Relaxed structures from a DFT study of the ligand transfer F* + SiCl4 → Cl* + SiFCl3, which hands Cl to a top Al atom (originally bonded to 2 O and 2 F) on fluorinated α-Al2O3(0001), with 10.2 F per nm²

They can include metastable forms and reference structures, such as a clean host or a free molecule. Learned potentials proposed many of the starting structures, and made any amorphous part.

A slab (Al56F28O70), relaxed in r2SCAN+rVV10 with the first 42 atoms held:
154
Lattice="12.5758 0 0 -6.2879 10.891 0 0 0 27.5" pbc="T T F"
F 8.126 1.446 6.001
F 3.639 3.002 6.001
F -0.848 4.56 6
F 7.23 6.113 6.001
F 2.74 7.672 6
F -1.755 9.225 6
F 6.331 10.783 6
Al 0.031 0.167 7.603
Al 8.114 1.724 7.604
Al 3.624 3.28 7.603
Al -0.867 4.836 7.604
Al 7.217 6.391 7.604
Al 2.726 7.947 7.604
Al -1.766 9.503 7.603
F 8.436 0.029 8.319
F 3.944 1.584 8.319
F -0.547 3.14 8.318
F 7.538 4.697 8.318
F 3.046 6.253 8.318
F -1.445 7.808 8.318
F 6.639 9.364 8.318
O 11.106 0.622 8.385
O 1.325 1.072 8.357
O 6.614 2.178 8.385
O 9.409 2.628 8.357
O 2.123 3.734 8.385
O 4.918 4.184 8.357
O -2.368 5.29 8.385
O 0.427 5.74 8.357
O 5.716 6.846 8.385
O -4.065 7.295 8.357
O 1.225 8.402 8.385
O 4.02 8.852 8.357
O -3.267 9.957 8.384
O -0.472 10.407 8.357
Al 5.508 1.033 9.221
Al 1.017 2.589 9.221
Al 9.102 4.145 9.221
Al 4.61 5.701 9.221
Al 0.118 7.257 9.221
Al -4.372 8.813 9.221
Al 3.712 10.369 9.221
Al 2.662 0.47 9.542
Al 10.747 2.025 9.542
Al 6.255 3.581 9.543
Al 1.764 5.137 9.543
Al -2.727 6.693 9.542
Al 5.357 8.249 9.542
Al 0.866 9.805 9.543
O 4.289 0.11 10.467
O 6.813 0.526 10.488
O 9.61 0.9 10.467
O -0.203 1.666 10.468
O 2.322 2.082 10.488
O 5.118 2.456 10.467
O 7.882 3.222 10.468
O 10.406 3.637 10.488
O 0.627 4.012 10.467
O 3.391 4.778 10.468
O 5.915 5.193 10.488
O 8.712 5.567 10.467
O -1.101 6.333 10.468
O 1.424 6.749 10.488
O 4.22 7.123 10.467
O 6.984 7.889 10.467
O -3.068 8.305 10.487
O -0.271 8.679 10.467
O 2.492 9.445 10.468
O 5.017 9.861 10.487
O -4.762 10.235 10.467
Al 0.015 0.01 11.295
Al 8.099 1.566 11.296
Al 3.608 3.122 11.296
Al -0.884 4.677 11.296
Al 7.201 6.233 11.295
Al 2.71 7.79 11.295
Al -1.782 9.345 11.295
Al 5.376 1.03 11.821
Al 0.884 2.586 11.821
Al 8.969 4.142 11.821
Al 4.477 5.698 11.821
Al -0.014 7.254 11.821
Al -4.506 8.809 11.82
Al 3.579 10.366 11.821
O 11.153 0.515 12.628
O 1.102 0.93 12.649
O 6.661 2.071 12.629
O 9.186 2.485 12.649
O 2.17 3.627 12.629
O 4.695 4.041 12.649
O -2.321 5.182 12.628
O 0.204 5.597 12.649
O 5.763 6.738 12.628
O 8.288 7.153 12.648
O 1.272 8.294 12.628
O 3.797 8.709 12.648
O -3.22 9.85 12.628
O -0.695 10.265 12.648
O 8.356 0.14 12.651
O 3.864 1.695 12.651
O -0.627 3.251 12.651
O 7.457 4.807 12.651
O 2.966 6.363 12.651
O -1.525 7.919 12.651
O 6.559 9.474 12.651
Al 2.727 0.57 13.58
Al 10.812 2.126 13.58
Al 6.321 3.682 13.58
Al 1.83 5.238 13.58
Al -2.662 6.793 13.58
Al 5.422 8.349 13.58
Al 0.931 9.905 13.58
Al 12.458 0.006 13.89
Al 7.967 1.562 13.891
Al 3.476 3.118 13.891
Al -1.015 4.674 13.891
Al 7.069 6.23 13.89
Al 2.577 7.786 13.889
Al -1.915 9.341 13.889
O 6.858 0.421 14.733
O 2.366 1.977 14.733
O 10.451 3.533 14.734
O 5.96 5.089 14.733
O 1.468 6.645 14.733
O -3.023 8.201 14.733
O 5.061 9.756 14.733
F 9.533 1.013 14.803
O -0.424 1.522 14.761
F 5.041 2.568 14.804
O 7.661 3.078 14.761
F 0.55 4.124 14.805
O 3.17 4.635 14.761
F 8.636 5.682 14.801
O -1.321 6.19 14.761
F 4.144 7.238 14.801
O 6.763 7.746 14.761
F -0.348 8.794 14.801
O 2.271 9.301 14.761
F -4.839 10.349 14.802
O -2.22 10.857 14.761
Al 5.358 0.872 15.518
Al 0.867 2.428 15.519
Al 8.952 3.986 15.518
Al 4.46 5.543 15.517
Al -0.031 7.099 15.517
Al -4.522 8.653 15.518
Al 3.562 10.208 15.518
F 5.342 1.141 17.122
F 0.851 2.691 17.123
F 8.934 4.263 17.12
F 4.443 5.822 17.119
F -0.05 7.375 17.119
F -4.538 8.927 17.121
F 3.545 10.483 17.121

A slab (Al56Cl4F28O70Si), relaxed in r2SCAN+rVV10 with the first 42 atoms held:
159
Lattice="12.5758 0 0 -6.2879 10.891 0 0 0 27.5" pbc="T T F"
F 8.126 1.446 6.001
F 3.639 3.002 6.001
F -0.848 4.56 6
F 7.23 6.113 6.001
F 2.74 7.672 6
F -1.755 9.225 6
F 6.331 10.783 6
Al 0.031 0.167 7.603
Al 8.114 1.724 7.604
Al 3.624 3.28 7.603
Al -0.867 4.836 7.604
Al 7.217 6.391 7.604
Al 2.726 7.947 7.604
Al -1.766 9.503 7.603
F 8.436 0.029 8.319
F 3.944 1.584 8.319
F -0.547 3.14 8.318
F 7.538 4.697 8.318
F 3.046 6.253 8.318
F -1.445 7.808 8.318
F 6.639 9.364 8.318
O 11.106 0.622 8.385
O 1.325 1.072 8.357
O 6.614 2.178 8.385
O 9.409 2.628 8.357
O 2.123 3.734 8.385
O 4.918 4.184 8.357
O -2.368 5.29 8.385
O 0.427 5.74 8.357
O 5.716 6.846 8.385
O -4.065 7.295 8.357
O 1.225 8.402 8.385
O 4.02 8.852 8.357
O -3.267 9.957 8.384
O -0.472 10.407 8.357
Al 5.508 1.033 9.221
Al 1.017 2.589 9.221
Al 9.102 4.145 9.221
Al 4.61 5.701 9.221
Al 0.118 7.257 9.221
Al -4.372 8.813 9.221
Al 3.712 10.369 9.221
Al 2.663 0.47 9.543
Al 10.747 2.026 9.542
Al 6.256 3.582 9.542
Al 1.764 5.138 9.542
Al -2.727 6.693 9.544
Al 5.358 8.249 9.543
Al 0.865 9.804 9.543
O 4.289 0.108 10.469
O 6.813 0.523 10.485
O 9.61 0.9 10.466
O -0.203 1.666 10.466
O 2.321 2.082 10.485
O 5.118 2.455 10.464
O 7.882 3.223 10.466
O 10.406 3.639 10.489
O 0.626 4.012 10.466
O 3.39 4.779 10.464
O 5.916 5.194 10.487
O 8.712 5.568 10.469
O -1.102 6.334 10.47
O 1.423 6.75 10.487
O 4.222 7.124 10.466
O 6.986 7.888 10.47
O -3.068 8.305 10.492
O -0.273 8.679 10.47
O 2.493 9.445 10.467
O 5.017 9.861 10.487
O -4.761 10.234 10.468
Al 0.016 0.01 11.294
Al 8.097 1.566 11.291
Al 3.608 3.123 11.29
Al -0.883 4.678 11.297
Al 7.201 6.233 11.299
Al 2.71 7.789 11.293
Al -1.783 9.345 11.304
Al 5.373 1.028 11.819
Al 0.883 2.587 11.819
Al 8.97 4.143 11.822
Al 4.479 5.7 11.818
Al -0.016 7.255 11.823
Al -4.503 8.808 11.825
Al 3.58 10.365 11.819
O 8.356 0.137 12.648
O 11.153 0.515 12.627
O 1.101 0.932 12.645
O 3.86 1.694 12.646
O 6.661 2.066 12.617
O 9.188 2.484 12.645
O 2.168 3.629 12.624
O 4.693 4.043 12.639
O -2.323 5.186 12.636
O 0.201 5.598 12.649
O 2.967 6.364 12.646
O 5.766 6.738 12.629
O 1.271 8.295 12.628
O 3.798 8.709 12.648
O 6.559 9.473 12.65
O -3.217 9.849 12.636
O -0.627 3.253 12.65
O 7.459 4.808 12.653
O 8.292 7.152 12.66
O -1.525 7.92 12.664
O -0.695 10.264 12.654
Al 2.725 0.571 13.583
Al 10.813 2.126 13.577
Al 6.315 3.679 13.572
Al 1.83 5.24 13.574
Al -2.66 6.797 13.593
Al 5.424 8.348 13.581
Al 0.933 9.903 13.578
Al 12.459 0.007 13.887
Al 7.967 1.556 13.88
Al 3.472 3.121 13.882
Al -1.017 4.675 13.893
Al 7.071 6.225 13.896
Al 2.58 7.786 13.886
Al -1.913 9.345 13.907
O 6.861 0.417 14.731
O 2.367 1.982 14.732
O 7.65 3.07 14.741
O 10.451 3.531 14.731
O 5.957 5.087 14.731
O 1.472 6.644 14.723
O 5.064 9.757 14.733
F 9.532 1.012 14.802
O -0.423 1.523 14.759
F 5.045 2.582 14.763
F 0.548 4.125 14.805
O 3.169 4.635 14.756
F 8.63 5.662 14.837
O -1.319 6.191 14.772
F 4.146 7.237 14.799
O 6.765 7.742 14.766
O -3.029 8.207 14.754
F -0.351 8.786 14.824
O 2.273 9.3 14.76
F -4.829 10.358 14.777
O -2.212 10.869 14.771
Al 5.369 0.9 15.507
Al 0.867 2.43 15.517
Al 8.942 3.951 15.511
Al 4.459 5.54 15.515
Al -0.019 7.091 15.524
Al -4.535 8.664 15.53
Al 3.564 10.208 15.517
F 5.395 1.343 17.074
F 0.85 2.7 17.122
F 8.893 4.04 17.135
F 4.443 5.821 17.118
F 0.069 7.313 17.136
F -4.695 9.071 17.101
F 3.542 10.473 17.122
Cl -2.937 6.639 18.054
Cl -1.749 9.75 18.255
Si -2.376 8.135 19.313
Cl -0.868 7.472 20.472
Cl -3.951 8.663 20.451

A slab (Al56Cl4F28O70Si), relaxed in r2SCAN+rVV10 with the first 42 atoms held:
159
Lattice="12.5758 0 0 -6.2879 10.891 0 0 0 27.5" pbc="T T F"
F 8.126 1.446 6.001
F 3.639 3.002 6.001
F -0.848 4.56 6
F 7.23 6.113 6.001
F 2.74 7.672 6
F -1.755 9.225 6
F 6.331 10.783 6
Al 0.031 0.167 7.603
Al 8.114 1.724 7.604
Al 3.624 3.28 7.603
Al -0.867 4.836 7.604
Al 7.217 6.391 7.604
Al 2.726 7.947 7.604
Al -1.766 9.503 7.603
F 8.436 0.029 8.319
F 3.944 1.584 8.319
F -0.547 3.14 8.318
F 7.538 4.697 8.318
F 3.046 6.253 8.318
F -1.445 7.808 8.318
F 6.639 9.364 8.318
O 11.106 0.622 8.385
O 1.325 1.072 8.357
O 6.614 2.178 8.385
O 9.409 2.628 8.357
O 2.123 3.734 8.385
O 4.918 4.184 8.357
O -2.368 5.29 8.385
O 0.427 5.74 8.357
O 5.716 6.846 8.385
O -4.065 7.295 8.357
O 1.225 8.402 8.385
O 4.02 8.852 8.357
O -3.267 9.957 8.384
O -0.472 10.407 8.357
Al 5.508 1.033 9.221
Al 1.017 2.589 9.221
Al 9.102 4.145 9.221
Al 4.61 5.701 9.221
Al 0.118 7.257 9.221
Al -4.372 8.813 9.221
Al 3.712 10.369 9.221
Al 2.663 0.47 9.544
Al 10.746 2.025 9.544
Al 6.256 3.582 9.542
Al 1.765 5.138 9.541
Al -2.727 6.693 9.543
Al 5.358 8.25 9.542
Al 0.865 9.805 9.543
O 4.29 0.106 10.47
O 6.814 0.522 10.489
O 9.608 0.899 10.472
O -0.203 1.664 10.47
O 2.321 2.082 10.485
O 5.119 2.454 10.463
O 7.884 3.222 10.467
O 10.407 3.635 10.486
O 0.627 4.011 10.465
O 3.388 4.781 10.461
O 5.916 5.196 10.483
O 8.712 5.568 10.466
O -1.101 6.334 10.466
O 1.423 6.751 10.488
O 4.221 7.126 10.466
O 6.984 7.891 10.468
O -3.068 8.306 10.49
O -0.271 8.68 10.469
O 2.492 9.446 10.47
O 5.017 9.861 10.49
O -4.761 10.235 10.471
Al 0.015 0.009 11.299
Al 8.095 1.567 11.302
Al 3.609 3.124 11.29
Al -0.884 4.677 11.288
Al 7.201 6.233 11.294
Al 2.709 7.79 11.295
Al -1.78 9.344 11.299
Al 5.377 1.031 11.824
Al 0.888 2.582 11.82
Al 8.963 4.139 11.821
Al 4.478 5.701 11.815
Al -0.012 7.254 11.82
Al -4.504 8.811 11.823
Al 3.576 10.367 11.824
O 11.153 0.512 12.636
O 3.858 1.689 12.636
O 6.675 2.068 12.616
O -0.625 3.247 12.649
O 2.171 3.625 12.625
O 4.691 4.051 12.626
O -2.323 5.178 12.621
O 0.205 5.595 12.644
O 2.967 6.366 12.645
O 5.762 6.742 12.627
O 8.288 7.154 12.647
O 1.27 8.297 12.632
O -3.217 9.851 12.64
O 8.356 0.139 12.667
O 1.104 0.927 12.654
O 9.19 2.484 12.654
O 7.452 4.804 12.652
O -1.524 7.919 12.651
O 3.796 8.712 12.654
O 6.56 9.474 12.658
O -0.693 10.265 12.663
Al 2.74 0.573 13.587
Al 10.815 2.123 13.578
Al 6.304 3.671 13.589
Al 1.837 5.232 13.569
Al -2.662 6.792 13.57
Al 5.421 8.349 13.583
Al 0.928 9.913 13.593
Al 12.463 0.006 13.895
Al 7.96 1.568 13.9
Al 3.491 3.115 13.882
Al -1.014 4.667 13.876
Al 7.064 6.227 13.885
Al 2.576 7.785 13.886
Al -1.909 9.342 13.9
O 2.376 1.979 14.73
F 5.084 2.589 14.67
O 10.458 3.529 14.733
O 5.96 5.094 14.735
O -1.331 6.177 14.748
O 1.476 6.635 14.727
O -3.017 8.195 14.734
O 5.061 9.758 14.743
O 6.845 0.441 14.759
F 9.53 1.009 14.826
O -0.418 1.523 14.766
O 7.671 3.087 14.766
F 0.552 4.127 14.798
O 3.173 4.631 14.754
F 8.636 5.687 14.794
F 4.142 7.236 14.803
O 6.763 7.744 14.763
F -0.347 8.755 14.818
O 2.262 9.297 14.768
F -4.84 10.343 14.822
O -2.209 10.853 14.79
Al 0.878 2.438 15.508
Al 8.96 4.002 15.501
Al 4.46 5.533 15.519
Al -0.028 7.05 15.507
Al -4.517 8.644 15.515
Al 3.555 10.205 15.515
Al 5.354 0.85 15.622
F 5 1.756 16.96
F 0.852 2.719 17.113
F 8.964 4.312 17.104
F 4.44 5.821 17.122
F -0.044 7.148 17.134
F -4.501 8.882 17.128
F 3.498 10.414 17.133
Cl -0.258 10.04 17.485
Cl 7.794 1.855 18.363
Si 6.694 0.333 19.078
Cl 5.097 0.974 20.102
Cl 1.532 9.984 20.184

A slab (Al56Cl4F28O70Si), relaxed in r2SCAN+rVV10 with the first 42 atoms held:
159
Lattice="12.5758 0 0 -6.2879 10.891 0 0 0 27.5" pbc="T T F"
F 8.126 1.446 6.001
F 3.639 3.002 6.001
F -0.848 4.56 6
F 7.23 6.113 6.001
F 2.74 7.672 6
F -1.755 9.225 6
F 6.331 10.783 6
Al 0.031 0.167 7.603
Al 8.114 1.724 7.604
Al 3.624 3.28 7.603
Al -0.867 4.836 7.604
Al 7.217 6.391 7.604
Al 2.726 7.947 7.604
Al -1.766 9.503 7.603
F 8.436 0.029 8.319
F 3.944 1.584 8.319
F -0.547 3.14 8.318
F 7.538 4.697 8.318
F 3.046 6.253 8.318
F -1.445 7.808 8.318
F 6.639 9.364 8.318
O 11.106 0.622 8.385
O 1.325 1.072 8.357
O 6.614 2.178 8.385
O 9.409 2.628 8.357
O 2.123 3.734 8.385
O 4.918 4.184 8.357
O -2.368 5.29 8.385
O 0.427 5.74 8.357
O 5.716 6.846 8.385
O -4.065 7.295 8.357
O 1.225 8.402 8.385
O 4.02 8.852 8.357
O -3.267 9.957 8.384
O -0.472 10.407 8.357
Al 5.508 1.033 9.221
Al 1.017 2.589 9.221
Al 9.102 4.145 9.221
Al 4.61 5.701 9.221
Al 0.118 7.257 9.221
Al -4.372 8.813 9.221
Al 3.712 10.369 9.221
Al 2.664 0.471 9.542
Al 10.745 2.025 9.545
Al 6.255 3.581 9.544
Al 1.764 5.137 9.541
Al -2.728 6.692 9.544
Al 5.358 8.25 9.542
Al 0.866 9.806 9.542
O 4.29 0.107 10.466
O 6.815 0.522 10.488
O 9.608 0.9 10.472
O -0.203 1.665 10.47
O 2.32 2.084 10.484
O 5.12 2.455 10.463
O 7.883 3.222 10.469
O 10.406 3.636 10.488
O 0.626 4.012 10.467
O 3.387 4.783 10.459
O 5.917 5.197 10.482
O 8.712 5.567 10.47
O -1.102 6.332 10.468
O 1.422 6.749 10.489
O 4.221 7.126 10.467
O 6.985 7.889 10.468
O -3.068 8.305 10.488
O -0.27 8.678 10.466
O 2.493 9.446 10.47
O 5.017 9.862 10.489
O -4.761 10.235 10.467
Al 0.017 0.01 11.294
Al 8.094 1.567 11.303
Al 3.61 3.126 11.291
Al -0.886 4.674 11.295
Al 7.2 6.23 11.297
Al 2.709 7.79 11.295
Al -1.778 9.346 11.29
Al 5.377 1.032 11.828
Al 0.888 2.586 11.821
Al 8.958 4.138 11.828
Al 4.478 5.702 11.814
Al -0.013 7.251 11.819
Al -4.502 8.809 11.818
Al 3.579 10.367 11.822
O 11.154 0.515 12.633
O 3.858 1.693 12.629
O 6.673 2.064 12.619
O 2.169 3.625 12.629
O 4.688 4.059 12.62
O -2.325 5.177 12.633
O 2.968 6.366 12.65
O 5.762 6.743 12.628
O 8.289 7.15 12.649
O -1.527 7.915 12.646
O 1.274 8.293 12.628
O 6.565 9.476 12.65
O -3.218 9.851 12.631
O 8.358 0.137 12.664
O 1.105 0.93 12.654
O 9.188 2.484 12.658
O -0.625 3.249 12.656
O 7.448 4.8 12.663
O 0.202 5.594 12.65
O 3.799 8.71 12.654
O -0.693 10.262 12.655
Al 2.748 0.579 13.579
Al 10.81 2.126 13.58
Al 6.286 3.662 13.61
Al 1.835 5.233 13.572
Al -2.661 6.789 13.575
Al 5.43 8.352 13.572
Al 0.934 9.901 13.58
Al 12.467 0.01 13.887
Al 7.947 1.563 13.902
Al 3.503 3.115 13.883
Al -1.014 4.672 13.89
Al 7.066 6.225 13.887
Al 2.578 7.779 13.888
Al -1.92 9.333 13.88
O 2.383 1.978 14.732
F 5.071 2.643 14.671
O 10.457 3.533 14.744
O 5.96 5.105 14.744
O 1.469 6.639 14.728
O -3.021 8.193 14.731
O 5.07 9.755 14.73
O 6.864 0.415 14.761
F 9.53 1.008 14.822
O -0.422 1.521 14.768
O 7.664 3.078 14.774
F 0.547 4.12 14.819
O 3.163 4.632 14.756
F 8.635 5.682 14.816
O -1.324 6.187 14.762
F 4.136 7.232 14.829
O 6.765 7.746 14.76
F -0.344 8.771 14.79
O 2.272 9.292 14.767
F -4.84 10.348 14.813
O -2.219 10.848 14.773
Al 0.881 2.429 15.501
Al 8.952 3.99 15.508
Al 4.452 5.535 15.51
Al -0.027 7.088 15.519
Al -4.518 8.656 15.508
Al 3.568 10.203 15.501
Al 5.421 0.48 15.759
F -0.68 10.335 17.037
F 0.917 2.65 17.119
F 8.902 4.224 17.126
F 4.427 5.711 17.135
F -0.008 7.249 17.139
F -4.526 8.915 17.119
F 3.588 10.433 17.119
Cl 4.903 2.229 17.32
Cl 7.85 1.217 18.474
Si 6.035 1.788 19.08
Cl 6.059 3.554 20.021
Cl 5.055 0.389 20.107

A slab (Al56ClF27O70), relaxed in r2SCAN+rVV10 with the first 42 atoms held:
154
Lattice="12.5758 0 0 -6.2879 10.891 0 0 0 27.5" pbc="T T F"
F 8.126 1.446 6.001
F 3.639 3.002 6.001
F -0.848 4.56 6
F 7.23 6.113 6.001
F 2.74 7.672 6
F -1.755 9.225 6
F 6.331 10.783 6
Al 0.031 0.167 7.603
Al 8.114 1.724 7.604
Al 3.624 3.28 7.603
Al -0.867 4.836 7.604
Al 7.217 6.391 7.604
Al 2.726 7.947 7.604
Al -1.766 9.503 7.603
F 8.436 0.029 8.319
F 3.944 1.584 8.319
F -0.547 3.14 8.318
F 7.538 4.697 8.318
F 3.046 6.253 8.318
F -1.445 7.808 8.318
F 6.639 9.364 8.318
O 11.106 0.622 8.385
O 1.325 1.072 8.357
O 6.614 2.178 8.385
O 9.409 2.628 8.357
O 2.123 3.734 8.385
O 4.918 4.184 8.357
O -2.368 5.29 8.385
O 0.427 5.74 8.357
O 5.716 6.846 8.385
O -4.065 7.295 8.357
O 1.225 8.402 8.385
O 4.02 8.852 8.357
O -3.267 9.957 8.384
O -0.472 10.407 8.357
Al 5.508 1.033 9.221
Al 1.017 2.589 9.221
Al 9.102 4.145 9.221
Al 4.61 5.701 9.221
Al 0.118 7.257 9.221
Al -4.372 8.813 9.221
Al 3.712 10.369 9.221
Al 2.662 0.47 9.542
Al 10.747 2.025 9.543
Al 6.256 3.581 9.543
Al 1.764 5.137 9.543
Al -2.727 6.693 9.543
Al 5.357 8.249 9.543
Al 0.866 9.805 9.543
O 4.289 0.11 10.467
O 6.813 0.526 10.487
O 9.61 0.9 10.467
O -0.203 1.666 10.468
O 2.321 2.082 10.487
O 5.118 2.456 10.466
O 7.882 3.222 10.467
O 10.406 3.637 10.488
O 0.627 4.012 10.467
O 3.39 4.778 10.467
O 5.915 5.193 10.487
O 8.712 5.567 10.467
O -1.101 6.333 10.468
O 1.424 6.749 10.488
O 4.22 7.123 10.467
O 6.984 7.889 10.468
O -3.068 8.305 10.487
O -0.271 8.679 10.466
O 2.492 9.445 10.468
O 5.016 9.861 10.488
O -4.763 10.235 10.467
Al 0.015 0.01 11.296
Al 8.099 1.566 11.296
Al 3.607 3.121 11.295
Al -0.884 4.677 11.296
Al 7.201 6.233 11.296
Al 2.709 7.789 11.296
Al -1.782 9.345 11.295
Al 5.375 1.03 11.821
Al 0.884 2.586 11.821
Al 8.969 4.142 11.821
Al 4.477 5.698 11.821
Al -0.014 7.254 11.821
Al -4.506 8.81 11.821
Al 3.579 10.366 11.821
O 11.152 0.515 12.629
O 1.102 0.929 12.649
O 3.863 1.696 12.648
O 6.663 2.071 12.626
O 9.187 2.485 12.65
O 2.17 3.627 12.628
O 4.695 4.042 12.648
O -2.321 5.182 12.629
O 0.204 5.597 12.649
O 5.763 6.738 12.629
O 8.288 7.153 12.649
O 1.272 8.294 12.629
O 3.796 8.709 12.65
O -3.22 9.85 12.628
O -0.695 10.264 12.647
O 8.356 0.14 12.652
O -0.627 3.251 12.652
O 7.457 4.807 12.651
O 2.966 6.363 12.651
O -1.525 7.919 12.651
O 6.559 9.475 12.652
Al 2.729 0.571 13.579
Al 10.812 2.126 13.58
Al 6.32 3.681 13.58
Al 1.83 5.237 13.58
Al -2.662 6.794 13.58
Al 5.422 8.349 13.58
Al 0.93 9.906 13.579
Al 12.458 0.006 13.89
Al 7.966 1.562 13.891
Al 3.476 3.117 13.889
Al -1.015 4.674 13.891
Al 7.068 6.229 13.89
Al 2.577 7.786 13.89
Al -1.914 9.343 13.889
O 6.853 0.423 14.73
O 2.367 1.977 14.732
O 10.451 3.533 14.735
O 5.96 5.089 14.733
O 1.469 6.645 14.734
O -3.022 8.202 14.733
O 5.061 9.757 14.733
F 9.531 1.012 14.807
O -0.424 1.522 14.762
F 5.045 2.566 14.793
O 7.661 3.079 14.761
F 0.55 4.124 14.805
O 3.17 4.633 14.761
F 8.635 5.683 14.801
O -1.322 6.19 14.761
F 4.143 7.236 14.805
O 6.763 7.745 14.762
F -0.348 8.793 14.803
O 2.27 9.302 14.761
F -4.839 10.348 14.804
O -2.217 10.861 14.757
Al 5.359 0.867 15.538
Al 0.868 2.428 15.518
Al 8.951 3.988 15.516
Al 4.46 5.54 15.517
Al -0.031 7.098 15.517
Al -4.522 8.652 15.518
Al 3.561 10.207 15.518
F 0.856 2.695 17.122
F 8.93 4.265 17.119
F 4.444 5.803 17.122
F -0.047 7.367 17.121
F -4.537 8.923 17.122
F 3.546 10.467 17.124
Cl 5.342 1.173 17.573
